Relaxed point defects in GaNdSrO4 (Aem2)

Each is one defect in a periodic cell, named by the atoms that it adds and removes. Nearby atoms may have rearranged, and its site needn't be the most stable one. Unless it was free, the lattice is the bulk crystal's, which may come from another functional.

Hf in place of one Ga atom (Ga11HfNd12O48Sr12, charge +1), loosely relaxed in r2SCAN:
84
Lattice="-10.8667 0 0 -5.4333 8.1034 6.2152 -5.4333 8.1034 -6.2152" pbc="T T T"
Sr -14.922 6.657 -4.481
Sr -9.51 6.746 -4.513
Sr -12.135 9.454 -4.476
Sr -6.887 9.453 -4.478
O -6.896 6.741 -4.166
O -12.314 6.768 -4.195
O -14.786 9.449 -4.171
O -9.449 9.453 -4.165
O -12.075 4.043 -2.123
O -6.56 4.093 -2.133
O -9.703 6.715 -2.131
O -15.083 6.767 -2.116
O -12.078 9.452 -2.108
O -6.599 9.454 -2.126
O -15.081 12.145 -2.115
O -9.702 12.197 -2.13
Nd -9.616 4.151 -1.853
Nd -4.122 4.071 -1.817
Nd -6.706 6.749 -1.822
Nd -12.182 6.776 -1.817
Nd -14.992 9.454 -1.79
Nd -9.587 9.453 -1.801
Nd -12.182 12.135 -1.816
Nd -17.57 12.157 -1.822
O -8.099 2.744 -0.325
O -8.149 5.411 -0.255
O -8.154 8.106 -0.282
O -8.152 10.803 -0.281
O -19.016 13.496 -0.255
O -2.722 2.705 -0.23
O -13.589 5.417 -0.249
O -13.584 8.11 -0.219
O -13.583 10.798 -0.218
O -13.59 13.491 -0.245
O -5.419 2.701 -0.104
O -10.882 5.422 -0.082
O -5.42 5.415 -0.078
O -16.297 8.108 -0.079
O -10.865 8.109 -0.097
O -16.295 10.799 -0.078
O -10.863 10.797 -0.097
O -16.288 13.492 -0.076
O -10.882 13.483 -0.077
Hf -9.504 1.35 -0.009
Ga -4.061 1.35 0.005
O -10.91 2.757 -0.026
Ga -12.259 4.081 0.019
Ga -6.771 4.077 -0.023
Ga -14.934 6.763 0.014
Ga -9.504 6.762 -0.009
Ga -12.229 9.454 0.018
Ga -6.799 9.453 -0.026
Ga -14.933 12.144 0.015
Ga -9.502 12.144 -0.005
Ga -17.638 14.831 -0.025
Ga -12.258 14.826 0.018
O -10.909 16.15 -0.035
Sr -9.488 4.148 1.734
Sr -4.077 4.058 1.702
Sr -12.23 6.757 1.712
Sr -6.803 6.76 1.697
Sr -14.948 9.454 1.72
Sr -9.49 9.453 1.687
Sr -17.668 12.148 1.697
Sr -12.23 12.15 1.713
O -6.879 4.038 2.021
O -14.86 6.746 2.047
O -9.411 6.756 2.03
O -6.908 9.453 2.019
O -9.41 12.15 2.032
O -14.861 12.16 2.047
O -12.331 4.066 2.05
O -12.286 9.454 2.052
O -11.99 6.707 4.081
O -6.64 6.745 4.092
O -15.24 9.468 4.093
O -9.619 9.456 4.08
Nd -6.823 9.458 4.35
Nd -15.05 6.646 4.363
Nd -9.556 6.732 4.398
Nd -12.047 9.454 4.369
O -13.534 8.059 5.878
O -8.155 8.099 5.982
O -10.853 8.103 6.111

Hf in place of one Ga atom (Ga11HfNd12O48Sr12, charge -1), loosely relaxed in r2SCAN:
84
Lattice="-10.8667 0 0 -5.4333 8.1034 6.2152 -5.4333 8.1034 -6.2152" pbc="T T T"
Sr -14.929 6.645 -4.49
Sr -9.519 6.733 -4.516
Sr -12.168 9.442 -4.487
Sr -6.875 9.428 -4.476
O -6.878 6.698 -4.159
O -12.29 6.757 -4.209
O -14.841 9.456 -4.163
O -9.478 9.43 -4.148
O -12.189 4.092 -2.14
O -6.664 4.069 -2.121
O -9.644 6.722 -2.127
O -15.002 6.775 -2.113
O -6.62 9.441 -2.124
O -12.134 9.48 -2.115
O -15.047 12.133 -2.118
O -9.692 12.189 -2.132
Nd -4.039 4.032 -1.901
Nd -9.616 4.157 -1.895
Nd -12.251 6.676 -1.859
Nd -6.727 6.685 -1.837
Nd -14.972 9.414 -1.802
Nd -9.597 9.403 -1.812
Nd -12.202 12.122 -1.824
Nd -17.568 12.169 -1.828
O -8.156 10.795 -0.286
O -8.099 2.734 -0.216
O -8.16 5.401 -0.196
O -13.59 8.103 -0.169
O -8.158 8.096 -0.248
O -13.589 10.794 -0.19
O -19.027 13.494 -0.244
O -13.601 13.494 -0.229
O -5.416 2.696 -0.083
O -2.724 2.702 -0.138
O -10.921 2.756 -0.07
O -13.596 5.407 -0.133
O -10.89 5.409 -0.075
O -5.439 5.421 -0.07
O -16.293 8.099 -0.095
O -10.87 8.1 -0.111
Ga -6.797 9.442 -0.064
O -16.298 10.796 -0.108
O -10.867 10.781 -0.118
Ga -9.515 12.138 -0.06
O -16.295 13.488 -0.088
O -10.9 13.469 -0.106
Ga -17.638 14.834 -0.053
Hf -9.518 1.344 -0.035
Ga -4.064 1.35 0.041
Ga -6.768 4.071 -0.021
Ga -14.941 6.749 0.023
Ga -9.516 6.751 -0.016
Ga -12.235 9.439 -0.005
Ga -14.94 12.144 -0.018
Ga -12.263 14.826 -0.001
O -10.892 16.115 0.023
Ga -12.264 4.077 0.072
Sr -9.479 4.134 1.729
Sr -4.099 4.062 1.701
Sr -12.224 6.776 1.716
Sr -6.814 6.773 1.699
Sr -14.958 9.46 1.723
Sr -9.487 9.467 1.674
Sr -17.685 12.142 1.677
Sr -12.236 12.141 1.712
O -6.858 4.04 2.039
O -9.446 6.762 2.029
O -12.25 9.452 2.035
O -6.862 9.457 1.981
O -14.909 12.16 2.027
O -9.46 12.151 1.99
O -12.285 4.037 2.072
O -14.909 6.754 2.06
O -12.029 6.673 4.085
O -6.683 6.743 4.101
O -15.186 9.378 4.096
O -9.564 9.437 4.073
Nd -12.035 9.519 4.331
Nd -6.905 9.537 4.282
Nd -15.058 6.696 4.357
Nd -9.537 6.792 4.372
O -13.532 8.057 5.938
O -8.154 8.102 6.046
O -10.85 8.106 6.104

Hf in place of one Ga atom (Ga11HfNd12O48Sr12, charge +1), loosely relaxed in HSE06:
84
Lattice="-10.8667 0 0 -5.4333 8.1034 6.2152 -5.4333 8.1034 -6.2152" pbc="T T T"
Sr -14.915 6.659 -4.474
Sr -9.51 6.745 -4.501
Sr -12.139 9.454 -4.469
Sr -6.888 9.453 -4.466
O -12.342 6.768 -4.186
O -14.755 9.451 -4.171
O -9.429 9.454 -4.152
O -6.928 6.741 -4.149
O -12.005 4.045 -2.125
O -6.474 4.097 -2.14
O -9.79 6.706 -2.133
O -15.153 6.769 -2.118
O -12.004 9.447 -2.111
O -6.51 9.449 -2.13
O -15.152 12.15 -2.119
O -9.79 12.215 -2.134
Nd -4.142 4.071 -1.813
Nd -9.65 4.157 -1.847
Nd -6.671 6.746 -1.819
Nd -12.159 6.774 -1.812
Nd -15.02 9.452 -1.783
Nd -9.62 9.451 -1.795
Nd -12.158 12.139 -1.811
Nd -17.536 12.162 -1.819
O -8.097 2.745 -0.382
O -2.721 2.704 -0.27
O -13.588 5.416 -0.289
O -8.148 5.413 -0.303
O -13.584 8.11 -0.261
O -8.156 8.106 -0.332
O -13.583 10.798 -0.262
O -8.155 10.802 -0.335
O -19.015 13.493 -0.301
O -13.59 13.491 -0.283
O -5.417 2.7 -0.083
O -10.883 5.423 -0.054
O -5.419 5.415 -0.053
O -16.297 8.109 -0.05
O -10.863 8.109 -0.07
O -16.296 10.798 -0.055
O -10.862 10.797 -0.076
Hf -9.5 1.35 -0.021
Ga -4.056 1.349 0.001
O -10.909 2.758 0.007
Ga -12.261 4.08 0.023
Ga -6.775 4.076 -0.032
Ga -14.93 6.763 0.013
Ga -9.499 6.76 -0.013
Ga -12.234 9.454 0.015
Ga -6.803 9.454 -0.034
Ga -14.931 12.144 0.013
Ga -9.499 12.145 -0.01
O -16.287 13.493 -0.049
O -10.884 13.482 -0.047
Ga -17.642 14.832 -0.034
Ga -12.261 14.827 0.021
O -10.909 16.149 -0.001
Sr -9.48 4.145 1.741
Sr -4.077 4.058 1.714
Sr -12.233 6.756 1.725
Sr -6.805 6.757 1.707
Sr -14.947 9.455 1.734
Sr -9.487 9.453 1.697
Sr -17.671 12.151 1.706
Sr -12.235 12.151 1.725
O -6.907 4.037 2.029
O -9.378 6.749 2.039
O -6.938 9.457 2.031
O -9.378 12.154 2.041
O -12.363 4.067 2.068
O -14.834 6.746 2.061
O -12.315 9.456 2.065
O -14.836 12.16 2.062
O -11.906 6.7 4.076
O -6.572 6.74 4.09
O -15.323 9.47 4.095
O -9.683 9.457 4.076
Nd -15.085 6.637 4.368
Nd -9.575 6.731 4.401
Nd -12.02 9.454 4.377
Nd -6.808 9.459 4.352
O -13.532 8.058 5.824
O -8.154 8.1 5.941
O -10.851 8.104 6.134

Hf in place of one Ga atom (Ga11HfNd12O48Sr12, atomic moments summing to 0.5 μB), relaxed in HSE06:
84
Lattice="-10.8667 0 0 -5.4333 8.1034 6.2152 -5.4333 8.1034 -6.2152" pbc="T T T"
Sr -14.882 6.663 -4.476
Sr -9.535 6.736 -4.5
Sr -12.176 9.459 -4.47
Sr -6.864 9.47 -4.462
O -12.336 6.778 -4.183
O -14.77 9.444 -4.181
O -6.925 6.728 -4.114
O -9.427 9.464 -4.123
O -6.44 4.077 -2.134
O -12.059 4.157 -2.118
O -9.814 6.699 -2.132
O -15.111 6.755 -2.116
O -6.481 9.417 -2.134
O -12.038 9.469 -2.111
O -15.097 12.142 -2.114
O -9.821 12.237 -2.129
Nd -4.102 4.026 -1.816
Nd -9.7 4.146 -1.84
Nd -12.191 6.739 -1.811
Nd -6.642 6.743 -1.812
Nd -14.989 9.46 -1.793
Nd -9.65 9.455 -1.791
Nd -17.495 12.207 -1.811
Nd -12.187 12.178 -1.815
O -8.09 2.727 -0.391
O -8.149 10.81 -0.386
O -8.158 5.401 -0.336
O -8.156 8.103 -0.35
O -19.014 13.501 -0.314
O -2.696 2.684 -0.23
O -13.608 5.4 -0.23
O -13.582 8.106 -0.245
O -13.58 10.801 -0.228
O -13.588 13.493 -0.223
Hf -9.526 1.349 -0.058
Ga -6.774 4.07 -0.051
O -10.903 5.438 -0.052
O -16.287 8.106 -0.059
O -10.866 8.12 -0.082
Ga -6.794 9.46 -0.077
O -16.281 10.802 -0.091
O -10.856 10.795 -0.073
Ga -17.623 14.842 -0.056
O -5.408 2.707 -0.043
O -10.861 2.813 0.045
Ga -12.261 4.074 0.037
O -5.434 5.424 -0.05
Ga -14.931 6.759 0.023
Ga -9.511 6.757 -0.048
Ga -12.235 9.457 0.014
Ga -9.496 12.147 -0.023
Ga -14.928 12.155 0.017
O -16.303 13.477 -0.011
O -10.877 13.482 0.004
O -10.923 16.139 0.007
Ga -4.055 1.36 0.067
Ga -12.259 14.81 0.1
Sr -4.087 4.078 1.724
Sr -9.466 4.153 1.741
Sr -12.222 6.767 1.734
Sr -6.83 6.769 1.703
Sr -9.466 9.439 1.692
Sr -14.962 9.454 1.743
Sr -17.673 12.139 1.707
Sr -12.23 12.124 1.739
O -6.918 4.049 2.021
O -9.411 6.734 1.988
O -6.901 9.489 1.956
O -9.354 12.135 2.032
O -12.353 4.078 2.095
O -14.855 6.75 2.072
O -12.298 9.453 2.07
O -14.858 12.14 2.084
O -6.591 6.63 4.098
O -11.891 6.728 4.089
O -15.329 9.426 4.1
O -9.673 9.528 4.086
Nd -9.464 6.808 4.339
Nd -6.946 9.314 4.278
Nd -15.112 6.643 4.368
Nd -11.999 9.442 4.378
O -13.535 8.061 5.861
O -8.163 8.085 6.016
O -10.847 8.126 6.149

Hf in place of one Ga atom (Ga11HfNd12O48Sr12, charge -1), loosely relaxed in HSE06:
84
Lattice="-10.8667 0 0 -5.4333 8.1034 6.2152 -5.4333 8.1034 -6.2152" pbc="T T T"
Sr -14.902 6.635 -4.489
Sr -9.536 6.712 -4.489
Sr -12.197 9.435 -4.483
Sr -6.856 9.407 -4.465
O -12.351 6.764 -4.214
O -14.788 9.449 -4.18
O -6.912 6.699 -4.108
O -9.445 9.421 -4.108
O -6.548 4.047 -2.112
O -12.12 4.135 -2.149
O -9.837 6.658 -2.126
O -15.036 6.793 -2.11
O -6.468 9.425 -2.143
O -12.082 9.472 -2.112
O -15.08 12.159 -2.115
O -9.83 12.236 -2.145
Nd -3.943 3.953 -1.97
Nd -9.716 4.15 -1.862
Nd -12.266 6.637 -1.845
Nd -6.616 6.657 -1.812
Nd -14.976 9.41 -1.803
Nd -9.676 9.402 -1.797
Nd -17.495 12.189 -1.818
Nd -12.212 12.156 -1.816
O -8.156 8.081 -0.387
O -8.164 10.791 -0.403
O -8.108 2.735 -0.277
O -8.173 5.395 -0.289
O -19.028 13.499 -0.339
O -2.727 2.708 -0.152
O -13.579 8.099 -0.201
O -13.589 10.798 -0.215
O -13.614 13.503 -0.22
Hf -9.528 1.339 -0.076
O -13.595 5.404 -0.143
O -16.278 8.1 -0.086
O -10.862 8.109 -0.075
Ga -6.795 9.437 -0.12
O -16.295 10.805 -0.096
O -10.869 10.778 -0.113
Ga -9.519 12.144 -0.102
O -10.919 13.459 -0.062
Ga -17.64 14.843 -0.094
O -5.414 2.685 -0.03
O -10.922 2.762 -0.009
Ga -6.762 4.069 -0.047
O -10.901 5.404 -0.003
O -5.472 5.455 0.014
Ga -14.933 6.744 0.037
Ga -9.52 6.746 -0.041
Ga -12.241 9.443 -0.001
Ga -14.937 12.147 0.001
O -16.299 13.484 -0.035
Ga -12.265 14.829 0.025
Ga -4.055 1.345 0.089
O -10.853 16.078 0.06
Ga -12.272 4.076 0.16
Sr -9.443 4.126 1.733
Sr -4.123 4.073 1.704
Sr -12.218 6.804 1.736
Sr -6.828 6.79 1.705
Sr -14.976 9.462 1.736
Sr -9.467 9.481 1.674
Sr -17.704 12.134 1.672
Sr -12.228 12.142 1.73
O -6.89 9.429 1.931
O -9.431 12.16 1.944
O -6.906 4.035 2.046
O -9.387 6.771 2.025
O -12.341 4.039 2.121
O -14.87 6.775 2.097
O -12.271 9.465 2.066
O -14.885 12.148 2.073
O -11.869 6.627 4.079
O -6.658 6.645 4.106
O -9.603 9.41 4.07
O -15.295 9.462 4.103
Nd -6.98 9.647 4.236
Nd -15.15 6.669 4.367
Nd -9.518 6.811 4.384
Nd -11.961 9.583 4.356
O -13.526 8.068 5.81
O -8.137 8.111 6.035
O -10.841 8.106 6.132
